Relaxed structures from a DFT study of these cases:
- a 2-atom In cluster on Mo(110)
- a single In adatom on Mo(110)
- a 3-atom In cluster on Mo(110)
- a 4-atom In cluster on Mo(110)
- a 5-atom In cluster on Mo(110)
- a 6-atom In cluster on Mo(110)

They can include metastable forms and reference structures, such as a clean host or a free molecule. Learned potentials proposed many of the starting structures, and made any amorphous part.

A slab (In6Mo96), relaxed in PBEsol with the first 48 atoms held:
102
Lattice="10.8412 -7.6659 0 7.2275 10.2212 0 0 0 25.0901" pbc="T T F"
Mo 7.227 -5.111 1.991
Mo 9.938 -5.111 1.991
Mo 3.614 -2.555 1.991
Mo 6.324 -2.555 1.991
Mo 9.034 -2.555 1.991
Mo 11.745 -2.555 1.991
Mo 0 0 1.991
Mo 2.71 0 1.991
Mo 5.42 0 1.991
Mo 8.13 0 1.991
Mo 10.841 0 1.991
Mo 13.552 0 1.991
Mo 1.807 2.555 1.991
Mo 4.517 2.555 1.991
Mo 7.227 2.555 1.991
Mo 9.937 2.555 1.991
Mo 12.649 2.555 1.991
Mo 15.359 2.555 1.991
Mo 3.614 5.111 1.991
Mo 6.324 5.111 1.991
Mo 9.035 5.111 1.991
Mo 11.745 5.111 1.991
Mo 5.42 7.666 1.991
Mo 8.13 7.666 1.991
Mo 9.034 -6.388 4.205
Mo 5.42 -3.833 4.205
Mo 8.13 -3.833 4.205
Mo 10.841 -3.833 4.205
Mo 1.807 -1.277 4.205
Mo 4.517 -1.277 4.205
Mo 7.227 -1.278 4.205
Mo 9.938 -1.278 4.205
Mo 12.649 -1.277 4.205
Mo 0.903 1.277 4.205
Mo 3.614 1.277 4.205
Mo 6.324 1.277 4.205
Mo 9.034 1.277 4.205
Mo 11.745 1.277 4.205
Mo 14.455 1.277 4.205
Mo 2.71 3.833 4.205
Mo 5.42 3.833 4.205
Mo 8.13 3.833 4.205
Mo 10.841 3.833 4.205
Mo 13.552 3.833 4.205
Mo 4.517 6.388 4.205
Mo 7.227 6.388 4.205
Mo 9.938 6.388 4.205
Mo 6.324 8.944 4.205
Mo 7.232 -5.109 6.428
Mo 9.934 -5.113 6.415
Mo 6.32 -2.552 6.419
Mo 9.032 -2.554 6.431
Mo 11.74 -2.553 6.435
Mo 2.715 -0.009 6.405
Mo 5.426 0 6.427
Mo 8.131 -0.001 6.425
Mo 10.843 0 6.432
Mo 13.553 0.009 6.412
Mo 1.806 2.554 6.399
Mo 4.524 2.562 6.419
Mo 7.223 2.557 6.437
Mo 9.936 2.552 6.414
Mo 12.643 2.555 6.418
Mo 15.352 2.562 6.43
Mo 3.615 5.113 6.411
Mo 6.331 5.113 6.42
Mo 9.036 5.107 6.423
Mo 11.748 5.112 6.417
Mo 5.422 7.67 6.385
Mo 8.129 7.654 6.416
Mo 10.841 7.665 6.432
Mo 7.228 10.211 6.404
Mo 13.525 -3.858 8.535
Mo 5.42 -3.832 8.537
Mo 7.214 -1.264 8.547
Mo 0.906 1.272 8.509
Mo 3.609 1.275 8.531
Mo 9.039 1.281 8.54
Mo 11.738 1.288 8.549
Mo 14.43 1.303 8.549
Mo 17.139 1.251 8.537
Mo 10.844 3.832 8.536
Mo 13.547 3.831 8.55
Mo 4.556 6.429 8.518
Mo 7.251 6.375 8.549
Mo 10.805 -3.863 8.576
Mo 8.128 -3.839 8.553
Mo 4.525 -1.3 8.59
Mo 9.923 -1.267 8.602
Mo 12.691 -1.232 8.595
Mo 6.334 1.279 8.6
Mo 8.145 3.829 8.552
Mo 16.243 3.834 8.591
Mo 5.44 3.882 8.611
Mo 9.95 6.374 8.551
Mo 9.018 8.906 8.594
In 14.496 -2.407 10.868
In 11.424 -2.29 10.935
In 4.711 2.41 10.941
In 7.17 10.124 10.868
In 12.385 -5.089 10.986
In 2.974 -0.208 10.964

A slab (In6Mo96), relaxed in RPBE with the first 48 atoms held:
102
Lattice="10.9981 -7.7769 0 7.3321 10.3691 0 0 0 25.4533" pbc="T T F"
Mo 7.332 -5.185 2.02
Mo 10.081 -5.185 2.02
Mo 3.667 -2.592 2.02
Mo 6.416 -2.592 2.02
Mo 9.165 -2.592 2.02
Mo 11.915 -2.592 2.02
Mo 0 0 2.02
Mo 2.749 0 2.02
Mo 5.499 0 2.02
Mo 8.248 0 2.02
Mo 10.998 0 2.02
Mo 13.748 0 2.02
Mo 1.833 2.592 2.02
Mo 4.583 2.592 2.02
Mo 7.332 2.592 2.02
Mo 10.081 2.592 2.02
Mo 12.832 2.592 2.02
Mo 15.581 2.592 2.02
Mo 3.667 5.185 2.02
Mo 6.416 5.185 2.02
Mo 9.165 5.185 2.02
Mo 11.915 5.185 2.02
Mo 5.499 7.777 2.02
Mo 8.248 7.777 2.02
Mo 9.165 -6.481 4.265
Mo 5.499 -3.889 4.265
Mo 8.248 -3.889 4.265
Mo 10.998 -3.889 4.265
Mo 1.833 -1.296 4.265
Mo 4.583 -1.296 4.265
Mo 7.332 -1.296 4.265
Mo 10.081 -1.296 4.265
Mo 12.832 -1.296 4.265
Mo 0.916 1.296 4.265
Mo 3.667 1.296 4.265
Mo 6.416 1.296 4.265
Mo 9.165 1.296 4.265
Mo 11.915 1.296 4.265
Mo 14.664 1.296 4.265
Mo 2.749 3.889 4.265
Mo 5.499 3.889 4.265
Mo 8.248 3.889 4.265
Mo 10.998 3.889 4.265
Mo 13.748 3.889 4.265
Mo 4.583 6.48 4.265
Mo 7.332 6.48 4.265
Mo 10.081 6.48 4.265
Mo 6.416 9.073 4.265
Mo 10.079 -5.174 6.531
Mo 6.422 -2.584 6.51
Mo 9.159 -2.589 6.532
Mo 11.908 -2.596 6.525
Mo 0.005 0.007 6.521
Mo 2.752 0.001 6.522
Mo 5.5 0 6.538
Mo 8.249 -0.011 6.519
Mo 11.006 0.005 6.512
Mo 13.751 0.004 6.503
Mo 1.834 2.592 6.533
Mo 4.581 2.594 6.527
Mo 7.334 2.597 6.514
Mo 10.088 2.601 6.486
Mo 12.837 2.586 6.518
Mo 15.586 2.595 6.518
Mo 3.674 5.181 6.511
Mo 6.413 5.18 6.513
Mo 9.155 5.19 6.519
Mo 11.905 5.173 6.484
Mo 14.656 5.171 6.503
Mo 5.5 7.776 6.519
Mo 8.25 7.779 6.516
Mo 10.992 7.772 6.51
Mo 9.214 1.356 8.635
Mo 10.994 3.885 8.628
Mo 12.781 6.416 8.627
Mo 8.204 -3.932 8.698
Mo 10.946 -3.924 8.726
Mo 4.558 -1.349 8.702
Mo 12.856 -1.254 8.66
Mo 10.123 -1.236 8.732
Mo 0.924 1.292 8.672
Mo 3.676 1.287 8.737
Mo 6.461 1.338 8.709
Mo 11.924 1.292 8.682
Mo 14.665 1.289 8.66
Mo 2.748 3.882 8.717
Mo 5.491 3.891 8.668
Mo 8.234 3.899 8.667
Mo 13.766 3.881 8.668
Mo 16.499 3.877 8.672
Mo 4.595 6.474 8.66
Mo 7.328 6.484 8.669
Mo 10.066 6.494 8.667
Mo 6.418 9.073 8.662
Mo 9.159 9.072 8.667
Mo 7.328 -1.305 8.768
In 12.247 -2.645 11.086
In 5.229 0.183 11.12
In 8.497 0.38 11.115
In 6.049 -3.001 11.151
In 9.192 -2.769 11.159
In 7.131 -1.175 13.389

A slab (In6Mo96), relaxed in PBEsol with the first 48 atoms held:
102
Lattice="10.8412 -7.6659 0 7.2275 10.2212 0 0 0 25.0901" pbc="T T F"
Mo 7.227 -5.111 1.991
Mo 9.938 -5.111 1.991
Mo 3.614 -2.555 1.991
Mo 6.324 -2.555 1.991
Mo 9.034 -2.555 1.991
Mo 11.745 -2.555 1.991
Mo 0 0 1.991
Mo 2.71 0 1.991
Mo 5.42 0 1.991
Mo 8.13 0 1.991
Mo 10.841 0 1.991
Mo 13.552 0 1.991
Mo 1.807 2.555 1.991
Mo 4.517 2.555 1.991
Mo 7.227 2.555 1.991
Mo 9.937 2.555 1.991
Mo 12.649 2.555 1.991
Mo 15.359 2.555 1.991
Mo 3.614 5.111 1.991
Mo 6.324 5.111 1.991
Mo 9.035 5.111 1.991
Mo 11.745 5.111 1.991
Mo 5.42 7.666 1.991
Mo 8.13 7.666 1.991
Mo 9.034 -6.388 4.205
Mo 5.42 -3.833 4.205
Mo 8.13 -3.833 4.205
Mo 10.841 -3.833 4.205
Mo 1.807 -1.277 4.205
Mo 4.517 -1.277 4.205
Mo 7.227 -1.278 4.205
Mo 9.938 -1.278 4.205
Mo 12.649 -1.277 4.205
Mo 0.903 1.277 4.205
Mo 3.614 1.277 4.205
Mo 6.324 1.277 4.205
Mo 9.034 1.277 4.205
Mo 11.745 1.277 4.205
Mo 14.455 1.277 4.205
Mo 2.71 3.833 4.205
Mo 5.42 3.833 4.205
Mo 8.13 3.833 4.205
Mo 10.841 3.833 4.205
Mo 13.552 3.833 4.205
Mo 4.517 6.388 4.205
Mo 7.227 6.388 4.205
Mo 9.938 6.388 4.205
Mo 6.324 8.944 4.205
Mo 9.934 -5.1 6.434
Mo 9.028 -2.551 6.436
Mo 11.738 -2.561 6.43
Mo 6.33 -2.547 6.413
Mo 0.006 0.007 6.423
Mo 2.714 0.003 6.428
Mo 5.422 0 6.444
Mo 8.132 -0.01 6.422
Mo 10.85 0.006 6.415
Mo 13.556 0.003 6.404
Mo 12.655 2.548 6.422
Mo 1.809 2.555 6.439
Mo 4.514 2.556 6.434
Mo 7.229 2.56 6.416
Mo 9.945 2.565 6.385
Mo 15.365 2.558 6.421
Mo 3.619 5.105 6.416
Mo 6.32 5.106 6.417
Mo 9.023 5.117 6.423
Mo 11.734 5.098 6.383
Mo 14.447 5.097 6.406
Mo 5.422 7.664 6.421
Mo 8.132 7.67 6.419
Mo 10.834 7.662 6.412
Mo 12.679 -1.229 8.535
Mo 14.457 1.272 8.537
Mo 9.092 1.351 8.498
Mo 5.413 3.84 8.549
Mo 8.115 3.849 8.545
Mo 10.838 3.831 8.503
Mo 13.572 3.821 8.546
Mo 12.592 6.313 8.491
Mo 4.531 6.382 8.539
Mo 7.224 6.393 8.547
Mo 9.917 6.401 8.545
Mo 6.326 8.943 8.54
Mo 9.026 8.943 8.548
Mo 8.083 -3.886 8.573
Mo 10.785 -3.875 8.602
Mo 4.485 -1.334 8.576
Mo 7.227 -1.285 8.65
Mo 9.985 -1.216 8.605
Mo 0.912 1.268 8.552
Mo 3.622 1.27 8.623
Mo 6.37 1.329 8.584
Mo 11.757 1.277 8.56
Mo 2.709 3.827 8.603
Mo 16.264 3.818 8.551
In 5.986 -2.946 10.918
In 9.053 -2.697 10.95
In 12.009 -2.591 10.86
In 5.197 0.152 10.908
In 8.379 0.371 10.891
In 7.075 -1.184 12.971
